Relaxed structures from a DFT study of the fcc Cu(111) / 7.5 F atoms per nm² / fcc Cu(111) junction

They can include metastable forms and reference structures, such as a clean host or a free molecule. Learned potentials proposed many of the starting structures, and made any amorphous part.

The stack (Cu115F5), relaxed in r2SCAN under constraints:
120
Lattice="8.7591 0 0 -4.3796 7.5856 0 0 0 32" pbc="T T F"
Cu 2.92 0 6.5
Cu 7.299 0 6.5
Cu 0.73 1.264 6.5
Cu 5.109 1.264 6.5
Cu -1.46 2.529 6.5
Cu 2.92 2.529 6.5
Cu 0.73 3.793 6.5
Cu 5.109 3.793 6.5
Cu -1.46 5.057 6.5
Cu 2.92 5.057 6.5
Cu -3.65 6.321 6.5
Cu 0.73 6.321 6.5
Cu 1.46 0 8.565
Cu 5.839 0 8.565
Cu -0.73 1.264 8.565
Cu 3.65 1.264 8.565
Cu 1.46 2.529 8.565
Cu 5.839 2.529 8.565
Cu -0.73 3.793 8.565
Cu 3.65 3.793 8.565
Cu -2.92 5.057 8.565
Cu 1.46 5.057 8.565
Cu -0.73 6.321 8.565
Cu 3.65 6.321 8.565
Cu 0.014 0.01 10.608
Cu 2.2 1.262 10.633
Cu 6.572 1.273 10.617
Cu 0.012 2.534 10.632
Cu 4.375 2.527 10.625
Cu -2.18 3.796 10.617
Cu 2.192 3.787 10.641
Cu 0.013 5.049 10.637
Cu 4.38 5.056 10.607
Cu -2.173 6.318 10.622
Cu 2.194 6.319 10.614
Cu 0.011 7.576 10.622
Cu 7.319 0.006 12.636
Cu -3.642 6.32 12.642
Cu 0.745 1.272 12.706
Cu 5.112 1.268 12.675
Cu -1.451 2.542 12.686
Cu 2.916 2.524 12.73
Cu 5.124 3.801 12.658
Cu -1.438 5.052 12.703
Cu 2.938 5.063 12.684
Cu 0.76 6.308 12.705
Cu -1.432 7.575 12.691
Cu 0.75 3.779 12.75
Cu 5.875 0.031 14.7
Cu 3.664 1.253 14.737
Cu 7.998 1.258 14.707
Cu 5.831 2.535 14.734
Cu 3.693 3.811 14.71
Cu -2.915 5.091 14.726
Cu -0.681 6.314 14.738
Cu 3.662 6.359 14.725
Cu -2.917 7.551 14.684
Cu 1.464 2.489 14.849
Cu -0.727 3.779 14.757
Cu 1.513 5.037 14.758
Cu 0.029 0.107 16.816
F 3.345 1.019 16.807
Cu 6.553 1.328 16.819
F 1.049 1.912 16.816
Cu 4.354 2.688 16.82
F -0.488 3.835 16.81
Cu 6.357 3.842 16.816
F 1.928 4.521 16.8
Cu 4.392 5.198 16.819
F -0.105 6.33 16.8
Cu -2.2 6.436 16.816
Cu 2.209 6.528 16.819
Cu 1.467 2.498 18.793
Cu 5.874 0.037 18.931
Cu 3.664 1.261 18.892
Cu 8.003 1.266 18.924
Cu 5.835 2.542 18.898
Cu -0.72 3.787 18.876
Cu 3.692 3.818 18.921
Cu 1.512 5.044 18.876
Cu -2.909 5.097 18.903
Cu -0.677 6.319 18.888
Cu 3.663 6.363 18.903
Cu -2.912 7.559 18.944
Cu 0.738 1.279 20.925
Cu 5.103 1.276 20.949
Cu -1.456 2.549 20.942
Cu 2.909 2.532 20.904
Cu 0.744 3.789 20.891
Cu -1.444 5.061 20.926
Cu 2.928 5.069 20.942
Cu 0.748 6.317 20.925
Cu -1.441 7.584 20.937
Cu 7.311 0.013 20.98
Cu 5.118 3.807 20.964
Cu -3.65 6.327 20.975
Cu 4.373 0.007 22.996
Cu 8.753 0.007 22.996
Cu 2.184 1.271 22.996
Cu 6.563 1.271 22.996
Cu -0.006 2.536 22.996
Cu 4.373 2.536 22.996
Cu 2.184 3.8 22.996
Cu 6.563 3.8 22.996
Cu -0.006 5.064 22.996
Cu 4.373 5.064 22.996
Cu -2.196 6.328 22.996
Cu 2.184 6.328 22.996
Cu 1.454 0.007 25.061
Cu 5.833 0.007 25.061
Cu 3.643 1.271 25.061
Cu 8.023 1.271 25.061
Cu 1.454 2.536 25.061
Cu 5.833 2.536 25.061
Cu -0.736 3.8 25.061
Cu 3.643 3.8 25.061
Cu 1.454 5.064 25.061
Cu 5.833 5.064 25.061
Cu -0.736 6.328 25.061
Cu 3.643 6.328 25.061

The stack (Cu115F5), relaxed in r2SCAN under constraints:
120
Lattice="8.7591 0 0 -4.3796 7.5856 0 0 0 32" pbc="T T F"
Cu 2.92 0 6.5
Cu 7.299 0 6.5
Cu 0.73 1.264 6.5
Cu 5.109 1.264 6.5
Cu -1.46 2.529 6.5
Cu 2.92 2.529 6.5
Cu 0.73 3.793 6.5
Cu 5.109 3.793 6.5
Cu -1.46 5.057 6.5
Cu 2.92 5.057 6.5
Cu -3.65 6.321 6.5
Cu 0.73 6.321 6.5
Cu 1.46 0 8.565
Cu 5.839 0 8.565
Cu -0.73 1.264 8.565
Cu 3.65 1.264 8.565
Cu 1.46 2.529 8.565
Cu 5.839 2.529 8.565
Cu -0.73 3.793 8.565
Cu 3.65 3.793 8.565
Cu -2.92 5.057 8.565
Cu 1.46 5.057 8.565
Cu -0.73 6.321 8.565
Cu 3.65 6.321 8.565
Cu 2.201 1.268 10.625
Cu 6.578 1.255 10.614
Cu 0.009 2.533 10.613
Cu 4.386 2.54 10.619
Cu -2.193 3.799 10.624
Cu 2.199 3.801 10.622
Cu -0.005 5.058 10.624
Cu 4.382 5.058 10.638
Cu -2.192 6.32 10.626
Cu 2.191 6.314 10.627
Cu -4.37 7.576 10.625
Cu 0.004 7.581 10.61
Cu 5.107 1.265 12.644
Cu -1.455 2.523 12.647
Cu 0.733 1.269 12.662
Cu 2.93 2.539 12.692
Cu 0.75 3.807 12.673
Cu 5.121 3.799 12.727
Cu -1.463 5.055 12.71
Cu 2.938 5.062 12.722
Cu -3.624 6.304 12.731
Cu 0.733 6.321 12.689
Cu -1.446 7.581 12.674
Cu 2.94 7.573 12.686
Cu 1.465 0.045 14.709
Cu 5.823 0.03 14.699
Cu 3.646 1.254 14.735
Cu 8.004 1.276 14.734
Cu 1.429 2.542 14.734
Cu 5.831 2.478 14.706
Cu -0.712 3.755 14.684
Cu 1.468 5.076 14.734
Cu -0.735 6.32 14.729
Cu 3.656 3.779 14.757
Cu -2.898 5.032 14.843
Cu 3.683 6.342 14.757
Cu 2.762 0.044 16.826
Cu 7.113 0.098 16.826
Cu 0.6 1.332 16.826
Cu 5.033 1.268 16.826
Cu 2.759 2.355 16.824
Cu 7.207 2.591 16.823
Cu 0.613 3.833 16.827
F 3.712 4.016 16.807
F 6.148 4.373 16.803
F 1.751 5.605 16.772
F -0.689 5.915 16.789
F 4.346 6.45 16.79
Cu 5.851 5.032 18.789
Cu 1.442 0.033 18.923
Cu 5.805 0.03 18.931
Cu 3.619 1.251 18.903
Cu 7.979 1.28 18.906
Cu 1.412 2.545 18.906
Cu 5.805 2.494 18.926
Cu -0.724 3.774 18.945
Cu 3.638 3.785 18.876
Cu 1.468 5.088 18.892
Cu -0.737 6.315 18.892
Cu 3.669 6.344 18.878
Cu 8.747 0.007 20.945
Cu 4.356 2.535 20.944
Cu 2.187 3.801 20.93
Cu 6.552 3.801 20.926
Cu 0.001 5.066 20.94
Cu 4.383 5.059 20.892
Cu -2.206 6.307 20.907
Cu 2.196 6.327 20.927
Cu 2.174 1.271 20.966
Cu 6.556 1.273 20.983
Cu -0.013 2.524 20.976
Cu -0.02 7.579 20.953
Cu 2.92 0.003 22.998
Cu 7.3 0.003 22.998
Cu 0.731 1.267 22.998
Cu 5.11 1.267 22.998
Cu -1.459 2.531 22.998
Cu 2.92 2.531 22.998
Cu 0.731 3.796 22.998
Cu 5.11 3.796 22.998
Cu -1.459 5.06 22.998
Cu 2.92 5.06 22.998
Cu -3.649 6.324 22.998
Cu 0.731 6.324 22.998
Cu 1.46 0.003 25.063
Cu 5.84 0.003 25.063
Cu -0.729 1.267 25.063
Cu 3.65 1.267 25.063
Cu 1.46 2.531 25.063
Cu 5.84 2.531 25.063
Cu -0.729 3.796 25.063
Cu 3.65 3.796 25.063
Cu -2.919 5.06 25.063
Cu 1.46 5.06 25.063
Cu -0.729 6.324 25.063
Cu 3.65 6.324 25.063

The stack (Cu115F5), relaxed in r2SCAN under constraints:
120
Lattice="8.7591 0 0 -4.3796 7.5856 0 0 0 32" pbc="T T F"
Cu 2.92 0 6.5
Cu 7.299 0 6.5
Cu 0.73 1.264 6.5
Cu 5.109 1.264 6.5
Cu -1.46 2.529 6.5
Cu 2.92 2.529 6.5
Cu 0.73 3.793 6.5
Cu 5.109 3.793 6.5
Cu -1.46 5.057 6.5
Cu 2.92 5.057 6.5
Cu -3.65 6.321 6.5
Cu 0.73 6.321 6.5
Cu 1.46 0 8.565
Cu 5.839 0 8.565
Cu -0.73 1.264 8.565
Cu 3.65 1.264 8.565
Cu 1.46 2.529 8.565
Cu 5.839 2.529 8.565
Cu -0.73 3.793 8.565
Cu 3.65 3.793 8.565
Cu -2.92 5.057 8.565
Cu 1.46 5.057 8.565
Cu -0.73 6.321 8.565
Cu 3.65 6.321 8.565
Cu 4.381 0.003 10.618
Cu 2.19 1.255 10.626
Cu 6.577 1.275 10.634
Cu 0.002 2.528 10.636
Cu 4.386 2.53 10.608
Cu -2.177 3.794 10.64
Cu 2.182 3.791 10.607
Cu 0.003 5.058 10.629
Cu 4.387 5.059 10.61
Cu -2.181 6.314 10.634
Cu 2.187 6.332 10.619
Cu -4.376 7.584 10.618
Cu 2.935 2.532 12.649
Cu 2.922 5.056 12.634
Cu 7.303 0.018 12.688
Cu 0.733 1.253 12.69
Cu 5.108 1.272 12.678
Cu -1.441 2.541 12.743
Cu 0.734 3.798 12.707
Cu 5.113 3.787 12.665
Cu -1.437 5.045 12.732
Cu -3.647 6.316 12.683
Cu 0.729 6.341 12.69
Cu -1.45 7.577 12.702
Cu 1.504 2.516 14.682
Cu 5.821 2.538 14.745
Cu 3.653 3.81 14.711
Cu 5.827 5.019 14.701
Cu 1.491 5.104 14.696
Cu 3.611 6.324 14.699
Cu -2.927 7.557 14.732
Cu 5.832 0.036 14.761
Cu -0.712 1.262 14.764
Cu 3.624 1.271 14.754
Cu -0.731 6.312 14.753
Cu -0.705 3.784 14.854
Cu 2.074 1.305 16.816
Cu 6.476 1.336 16.84
Cu 4.265 2.574 16.802
F 0.242 3.832 16.782
Cu 2.212 3.878 16.766
Cu 4.276 5.098 16.767
F -0.925 6.034 16.755
Cu 2.146 6.412 16.82
Cu 4.373 0.167 16.884
F -0.248 1.361 16.856
F -3.342 6.733 16.853
F 6.483 3.903 17.419
Cu -1.511 5.293 18.814
Cu 7.174 0.125 18.937
Cu 0.613 1.433 18.913
Cu 5.02 1.411 18.93
Cu 2.811 2.658 18.876
Cu 4.946 3.938 18.926
Cu 0.636 3.958 18.871
Cu 2.832 5.201 18.875
Cu -3.75 6.508 18.901
Cu 0.684 6.482 18.941
Cu 2.832 0.205 18.959
Cu 7.199 2.66 18.963
Cu 1.361 2.695 20.938
Cu -0.82 3.971 20.925
Cu -2.996 5.221 20.918
Cu -0.825 6.473 20.932
Cu 1.359 0.163 20.956
Cu 5.742 0.158 20.996
Cu 3.562 1.433 20.986
Cu 7.929 1.427 20.954
Cu 5.742 2.692 20.972
Cu 3.561 3.947 20.956
Cu 1.373 5.202 20.951
Cu 3.57 6.47 20.953
Cu -0.082 0.163 23.011
Cu 4.298 0.163 23.011
Cu 2.108 1.427 23.011
Cu 6.488 1.427 23.011
Cu -0.082 2.691 23.011
Cu 4.298 2.691 23.011
Cu -2.272 3.955 23.011
Cu 2.108 3.955 23.011
Cu -0.082 5.22 23.011
Cu 4.298 5.22 23.011
Cu -2.272 6.484 23.011
Cu 2.108 6.484 23.011
Cu 2.838 0.163 25.075
Cu 7.217 0.163 25.075
Cu 0.648 1.427 25.075
Cu 5.028 1.427 25.075
Cu -1.542 2.691 25.075
Cu 2.838 2.691 25.075
Cu 0.648 3.955 25.075
Cu 5.028 3.955 25.075
Cu -1.542 5.22 25.075
Cu 2.838 5.22 25.075
Cu -3.731 6.484 25.075
Cu 0.648 6.484 25.075

The stack (Cu115F5), relaxed in r2SCAN under constraints:
120
Lattice="8.7591 0 0 -4.3796 7.5856 0 0 0 32" pbc="T T F"
Cu 2.92 0 6.5
Cu 7.299 0 6.5
Cu 0.73 1.264 6.5
Cu 5.109 1.264 6.5
Cu -1.46 2.529 6.5
Cu 2.92 2.529 6.5
Cu 0.73 3.793 6.5
Cu 5.109 3.793 6.5
Cu -1.46 5.057 6.5
Cu 2.92 5.057 6.5
Cu -3.65 6.321 6.5
Cu 0.73 6.321 6.5
Cu 1.46 0 8.565
Cu 5.839 0 8.565
Cu -0.73 1.264 8.565
Cu 3.65 1.264 8.565
Cu 1.46 2.529 8.565
Cu 5.839 2.529 8.565
Cu -0.73 3.793 8.565
Cu 3.65 3.793 8.565
Cu -2.92 5.057 8.565
Cu 1.46 5.057 8.565
Cu -0.73 6.321 8.565
Cu 3.65 6.321 8.565
Cu 0.014 0.005 10.618
Cu 2.195 1.263 10.586
Cu 6.592 1.253 10.636
Cu 0.018 2.536 10.58
Cu 4.404 2.52 10.624
Cu -2.191 3.799 10.61
Cu 2.204 3.802 10.636
Cu 0.01 5.072 10.619
Cu -2.175 6.33 10.596
Cu 0.022 7.583 10.636
Cu 4.374 5.054 10.656
Cu 2.209 6.31 10.671
Cu 2.932 2.496 12.618
Cu -1.42 2.56 12.628
Cu 0.709 3.79 12.637
Cu -3.602 6.341 12.638
Cu 2.935 0.035 12.658
Cu 0.746 1.301 12.657
Cu 5.168 1.256 12.677
Cu 5.129 3.782 12.667
Cu -1.461 5.065 12.662
Cu 0.744 6.31 12.688
Cu 2.977 7.565 12.685
Cu 2.933 5.021 12.77
Cu 1.466 0.134 14.74
Cu 3.635 1.373 14.748
Cu -0.72 1.462 14.741
Cu 1.481 2.626 14.745
Cu -0.753 3.849 14.741
F 2.497 4.433 14.745
Cu -2.953 5.206 14.74
Cu -0.951 6.363 14.746
F 5.735 1.268 14.768
F 4.793 3.539 14.755
F 0.964 6.36 14.756
F 3.382 7.037 14.765
Cu 2.903 5.009 16.713
Cu 2.906 0.025 16.834
Cu 5.136 1.249 16.827
Cu 0.723 1.292 16.834
Cu 5.102 3.774 16.824
Cu -1.487 5.054 16.824
Cu -3.626 6.331 16.847
Cu 0.713 6.298 16.807
Cu 2.95 7.558 16.802
Cu 2.903 2.485 16.877
Cu -1.445 2.551 16.857
Cu 0.679 3.777 16.853
Cu 4.356 5.047 18.836
Cu 2.189 6.302 18.818
Cu 6.577 1.245 18.859
Cu 2.175 1.253 18.923
Cu -0.001 2.523 18.928
Cu 4.383 2.515 18.877
Cu 2.183 3.795 18.859
Cu 6.552 3.789 18.89
Cu -0.01 5.061 18.881
Cu -2.192 6.319 18.904
Cu 0.001 7.575 18.865
Cu 4.378 7.584 18.879
Cu 5.118 1.258 20.941
Cu 2.929 2.53 20.947
Cu 5.108 3.792 20.947
Cu 2.925 5.056 20.932
Cu 0.746 6.317 20.94
Cu 5.109 6.309 20.942
Cu 2.921 7.573 20.935
Cu 0.731 1.252 20.966
Cu 7.296 2.517 20.95
Cu 0.741 3.793 20.953
Cu -1.452 5.047 20.951
Cu -1.444 7.578 20.956
Cu -0.716 1.258 23.004
Cu 3.663 1.258 23.004
Cu 1.474 2.523 23.004
Cu 5.853 2.523 23.004
Cu -0.716 3.787 23.004
Cu 3.663 3.787 23.004
Cu -2.906 5.051 23.004
Cu 1.474 5.051 23.004
Cu -0.716 6.316 23.004
Cu 3.663 6.316 23.004
Cu -2.906 7.58 23.004
Cu 1.474 7.58 23.004
Cu 2.204 1.258 25.069
Cu 6.583 1.258 25.069
Cu 0.014 2.523 25.069
Cu 4.393 2.523 25.069
Cu -2.176 3.787 25.069
Cu 2.204 3.787 25.069
Cu 0.014 5.051 25.069
Cu 4.393 5.051 25.069
Cu -2.176 6.316 25.069
Cu 2.204 6.316 25.069
Cu -4.366 7.58 25.069
Cu 0.014 7.58 25.069

The stack (Cu115F5), relaxed in r2SCAN under constraints:
120
Lattice="8.7591 0 0 -4.3796 7.5856 0 0 0 32" pbc="T T F"
Cu 2.92 0 6.5
Cu 7.299 0 6.5
Cu 0.73 1.264 6.5
Cu 5.109 1.264 6.5
Cu -1.46 2.529 6.5
Cu 2.92 2.529 6.5
Cu 0.73 3.793 6.5
Cu 5.109 3.793 6.5
Cu -1.46 5.057 6.5
Cu 2.92 5.057 6.5
Cu -3.65 6.321 6.5
Cu 0.73 6.321 6.5
Cu 1.46 0 8.565
Cu 5.839 0 8.565
Cu -0.73 1.264 8.565
Cu 3.65 1.264 8.565
Cu 1.46 2.529 8.565
Cu 5.839 2.529 8.565
Cu -0.73 3.793 8.565
Cu 3.65 3.793 8.565
Cu -2.92 5.057 8.565
Cu 1.46 5.057 8.565
Cu -0.73 6.321 8.565
Cu 3.65 6.321 8.565
Cu 0.006 0 10.626
Cu 4.379 0.008 10.626
Cu 2.188 1.263 10.63
Cu 6.574 1.265 10.629
Cu 0.002 2.519 10.633
Cu 4.38 2.53 10.622
Cu -2.178 3.786 10.628
Cu 2.196 3.791 10.605
Cu 0.006 5.055 10.604
Cu 4.399 5.057 10.624
Cu -2.179 6.321 10.627
Cu 2.2 6.333 10.614
Cu 2.932 5.063 12.632
Cu 0.738 6.313 12.646
Cu 2.924 0.004 12.707
Cu 7.319 0.006 12.714
Cu 0.727 1.252 12.726
Cu 5.114 1.273 12.687
Cu -1.441 2.511 12.73
Cu 2.927 2.536 12.686
Cu 0.739 3.799 12.662
Cu 5.139 3.789 12.688
Cu -1.438 5.06 12.682
Cu -3.62 6.324 12.692
Cu 3.643 1.279 14.73
Cu 1.494 2.55 14.676
Cu 5.826 2.52 14.738
Cu 3.675 3.838 14.702
Cu -0.742 3.863 14.713
Cu 1.487 5.06 14.709
Cu 3.683 6.273 14.701
Cu 1.434 7.553 14.684
Cu 7.996 1.184 14.845
Cu -2.891 5.059 14.771
Cu -0.698 6.348 14.769
Cu -2.913 7.58 14.776
F 0.068 2.562 16.214
Cu 4.484 0.091 16.839
F 1.368 0.391 16.848
F 3.261 2.056 16.765
F 5.822 2.065 16.762
Cu 2.286 3.838 16.812
Cu 4.48 5.048 16.829
Cu 0.105 5.138 16.843
Cu 2.244 6.244 16.761
F 7.638 0.324 16.885
Cu -2.075 3.858 16.884
Cu -2.053 6.26 16.881
Cu 0.936 1.262 18.814
Cu 7.496 0.022 18.895
Cu 5.309 1.281 18.935
Cu 3.113 2.521 18.89
Cu 0.915 3.808 18.906
Cu -1.273 5.044 18.928
Cu 3.091 5.054 18.89
Cu 0.909 6.347 18.89
Cu -1.249 2.56 18.963
Cu 5.281 3.823 18.95
Cu -3.475 6.279 18.954
Cu -1.242 7.553 18.968
Cu 0.189 0.014 20.93
Cu 2.368 1.268 20.935
Cu 0.208 2.52 20.94
Cu 2.378 6.334 20.945
Cu 4.576 0.005 20.978
Cu 6.762 1.266 20.959
Cu 4.559 2.532 20.958
Cu -2.005 3.794 20.989
Cu 2.379 3.791 20.956
Cu 0.189 5.062 20.976
Cu 4.546 5.063 20.99
Cu -2.008 6.321 20.989
Cu 1.637 0.003 23.019
Cu 6.016 0.003 23.019
Cu -0.553 1.268 23.019
Cu 3.827 1.268 23.019
Cu 1.637 2.532 23.019
Cu 6.016 2.532 23.019
Cu -0.553 3.796 23.019
Cu 3.827 3.796 23.019
Cu -2.743 5.061 23.019
Cu 1.637 5.061 23.019
Cu -0.553 6.325 23.019
Cu 3.827 6.325 23.019
Cu 3.097 0.003 25.083
Cu 7.476 0.003 25.083
Cu 0.907 1.268 25.083
Cu 5.286 1.268 25.083
Cu -1.283 2.532 25.083
Cu 3.097 2.532 25.083
Cu 0.907 3.796 25.083
Cu 5.286 3.796 25.083
Cu -1.283 5.061 25.083
Cu 3.097 5.061 25.083
Cu -3.473 6.325 25.083
Cu 0.907 6.325 25.083

The stack (Cu115F5), relaxed in r2SCAN under constraints:
120
Lattice="8.7591 0 0 -4.3796 7.5856 0 0 0 32" pbc="T T F"
Cu 2.92 0 6.5
Cu 7.299 0 6.5
Cu 0.73 1.264 6.5
Cu 5.109 1.264 6.5
Cu -1.46 2.529 6.5
Cu 2.92 2.529 6.5
Cu 0.73 3.793 6.5
Cu 5.109 3.793 6.5
Cu -1.46 5.057 6.5
Cu 2.92 5.057 6.5
Cu -3.65 6.321 6.5
Cu 0.73 6.321 6.5
Cu 1.46 0 8.565
Cu 5.839 0 8.565
Cu -0.73 1.264 8.565
Cu 3.65 1.264 8.565
Cu 1.46 2.529 8.565
Cu 5.839 2.529 8.565
Cu -0.73 3.793 8.565
Cu 3.65 3.793 8.565
Cu -2.92 5.057 8.565
Cu 1.46 5.057 8.565
Cu -0.73 6.321 8.565
Cu 3.65 6.321 8.565
Cu 2.208 1.259 10.599
Cu 6.588 1.254 10.64
Cu 0.006 2.527 10.61
Cu 4.4 2.543 10.608
Cu -2.173 3.789 10.624
Cu 2.213 3.797 10.624
Cu 0.021 5.047 10.587
Cu 4.392 5.067 10.648
Cu -2.193 6.323 10.619
Cu 0.014 7.578 10.59
Cu 8.75 0.003 10.658
Cu 2.209 6.326 10.652
Cu 0.786 1.282 12.64
Cu 5.097 1.257 12.615
Cu -1.406 5.054 12.634
Cu 0.72 6.286 12.638
Cu -1.438 2.519 12.664
Cu 2.972 2.505 12.662
Cu 0.746 3.778 12.664
Cu 5.146 3.808 12.666
Cu 2.932 5.052 12.685
Cu -3.623 6.356 12.686
Cu -1.415 7.565 12.666
Cu 7.292 0.001 12.765
Cu 0.139 2.413 14.75
Cu 4.487 2.446 14.746
F 6.951 2.377 14.749
Cu 2.139 3.57 14.746
Cu 0.058 4.995 14.749
F 3.088 5.234 14.748
Cu -1.995 6.214 14.749
F 2.193 7.527 14.747
Cu 2.329 1.189 14.751
F 5.437 4.313 14.751
F -3.871 6.988 14.769
Cu 0.117 7.541 14.751
Cu 7.283 0.009 16.711
Cu -1.446 2.533 16.825
Cu 2.969 2.504 16.835
Cu 0.749 3.77 16.831
Cu 5.145 3.826 16.819
Cu 2.927 5.053 16.804
Cu -3.625 6.362 16.806
Cu -1.404 7.564 16.838
Cu 0.786 1.281 16.857
Cu 5.098 1.273 16.877
Cu -1.398 5.06 16.864
Cu 0.727 6.284 16.855
Cu -0.72 1.249 18.839
Cu 3.663 6.332 18.818
Cu 3.662 1.259 18.924
Cu 1.488 2.528 18.91
Cu 5.859 2.541 18.876
Cu -0.711 3.778 18.893
Cu 3.671 3.802 18.863
Cu 1.488 5.048 18.883
Cu -2.903 5.072 18.86
Cu -0.704 6.324 18.932
Cu -2.891 7.584 18.884
Cu 1.488 7.58 18.86
Cu 0.729 1.261 20.946
Cu 5.126 1.262 20.947
Cu -1.453 2.518 20.948
Cu 5.117 3.793 20.942
Cu 2.934 5.063 20.941
Cu 5.109 6.319 20.937
Cu 2.931 7.58 20.934
Cu 2.919 -0.001 20.969
Cu 2.932 2.537 20.957
Cu 0.735 3.795 20.954
Cu -1.462 5.051 20.952
Cu 0.747 6.321 20.955
Cu 2.187 1.263 23.006
Cu 6.567 1.263 23.006
Cu -0.003 2.528 23.006
Cu 4.377 2.528 23.006
Cu 2.187 3.792 23.006
Cu 6.567 3.792 23.006
Cu -0.003 5.056 23.006
Cu 4.377 5.056 23.006
Cu -2.192 6.32 23.006
Cu 2.187 6.32 23.006
Cu -0.003 7.585 23.006
Cu 4.377 7.585 23.006
Cu 3.647 1.263 25.071
Cu 8.027 1.263 25.071
Cu 1.457 2.528 25.071
Cu 5.837 2.528 25.071
Cu -0.732 3.792 25.071
Cu 3.647 3.792 25.071
Cu 1.457 5.056 25.071
Cu 5.837 5.056 25.071
Cu -0.732 6.32 25.071
Cu 3.647 6.32 25.071
Cu -2.922 7.585 25.071
Cu 1.457 7.585 25.071

The stack (Cu115F5), relaxed in r2SCAN under constraints:
120
Lattice="8.7591 0 0 -4.3796 7.5856 0 0 0 32" pbc="T T F"
Cu 2.92 0 6.5
Cu 7.299 0 6.5
Cu 0.73 1.264 6.5
Cu 5.109 1.264 6.5
Cu -1.46 2.529 6.5
Cu 2.92 2.529 6.5
Cu 0.73 3.793 6.5
Cu 5.109 3.793 6.5
Cu -1.46 5.057 6.5
Cu 2.92 5.057 6.5
Cu -3.65 6.321 6.5
Cu 0.73 6.321 6.5
Cu 1.46 0 8.565
Cu 5.839 0 8.565
Cu -0.73 1.264 8.565
Cu 3.65 1.264 8.565
Cu 1.46 2.529 8.565
Cu 5.839 2.529 8.565
Cu -0.73 3.793 8.565
Cu 3.65 3.793 8.565
Cu -2.92 5.057 8.565
Cu 1.46 5.057 8.565
Cu -0.73 6.321 8.565
Cu 3.65 6.321 8.565
Cu 0.003 -0.001 10.609
Cu 4.397 0.015 10.609
Cu 2.21 1.269 10.624
Cu 6.582 1.262 10.625
Cu 0.018 2.52 10.587
Cu 4.389 2.539 10.648
Cu 6.564 3.796 10.618
Cu 0.011 5.051 10.59
Cu -2.174 6.317 10.599
Cu 2.206 6.311 10.641
Cu 2.206 3.798 10.654
Cu 4.367 5.061 10.657
Cu -1.412 2.528 12.632
Cu 0.715 3.759 12.638
Cu -3.6 6.341 12.639
Cu 0.713 6.316 12.617
Cu 0.739 1.252 12.662
Cu 5.141 1.282 12.67
Cu 2.927 2.524 12.687
Cu 5.13 3.829 12.684
Cu -1.421 5.038 12.665
Cu -1.413 7.564 12.662
Cu 2.934 7.578 12.665
Cu 2.908 5.06 12.769
Cu 2.122 1.042 14.744
Cu 0.041 2.468 14.745
Cu -2.014 3.684 14.744
Cu 0.102 5.012 14.749
Cu -2.066 6.247 14.744
Cu -4.257 7.471 14.746
Cu 0.097 7.503 14.746
F 5.425 1.787 14.766
F 3.075 2.704 14.754
F 4.873 4.464 14.777
F 2.177 4.997 14.754
F 2.556 7.434 14.76
Cu 2.888 5.059 16.717
Cu 0.723 1.253 16.832
Cu 5.123 1.279 16.83
Cu 2.907 2.523 16.807
Cu 5.114 3.828 16.809
Cu -1.436 5.039 16.833
Cu -1.432 7.565 16.832
Cu 2.922 7.578 16.833
Cu -1.426 2.528 16.864
Cu 0.692 3.758 16.86
Cu -3.613 6.345 16.86
Cu 0.69 6.317 16.882
Cu 4.377 2.542 18.849
Cu 2.193 3.8 18.843
Cu 4.355 5.063 18.838
Cu 4.385 0.02 18.899
Cu 8.752 0.002 18.896
Cu 2.198 1.27 18.879
Cu 6.571 1.263 18.88
Cu 0.008 2.518 18.926
Cu 6.554 3.797 18.887
Cu -0.001 5.052 18.924
Cu -2.183 6.317 18.91
Cu 2.193 6.314 18.858
Cu 2.933 2.536 20.943
Cu 5.108 3.8 20.942
Cu 2.926 5.059 20.939
Cu 5.11 6.315 20.948
Cu 2.932 0.005 20.956
Cu 7.303 0.001 20.954
Cu 0.744 1.257 20.96
Cu 5.118 1.279 20.951
Cu -1.454 2.532 20.955
Cu 0.752 3.793 20.96
Cu -1.453 5.054 20.964
Cu 0.746 6.331 20.953
Cu 1.475 0.003 23.01
Cu 5.855 0.003 23.01
Cu -0.714 1.267 23.01
Cu 3.665 1.267 23.01
Cu 1.475 2.531 23.01
Cu 5.855 2.531 23.01
Cu -0.714 3.796 23.01
Cu 3.665 3.796 23.01
Cu -2.904 5.06 23.01
Cu 1.475 5.06 23.01
Cu -0.714 6.324 23.01
Cu 3.665 6.324 23.01
Cu 0.016 0.003 25.074
Cu 4.395 0.003 25.074
Cu 2.205 1.267 25.074
Cu 6.585 1.267 25.074
Cu 0.016 2.531 25.074
Cu 4.395 2.531 25.074
Cu -2.174 3.796 25.074
Cu 2.205 3.796 25.074
Cu 0.016 5.06 25.074
Cu 4.395 5.06 25.074
Cu -2.174 6.324 25.074
Cu 2.205 6.324 25.074
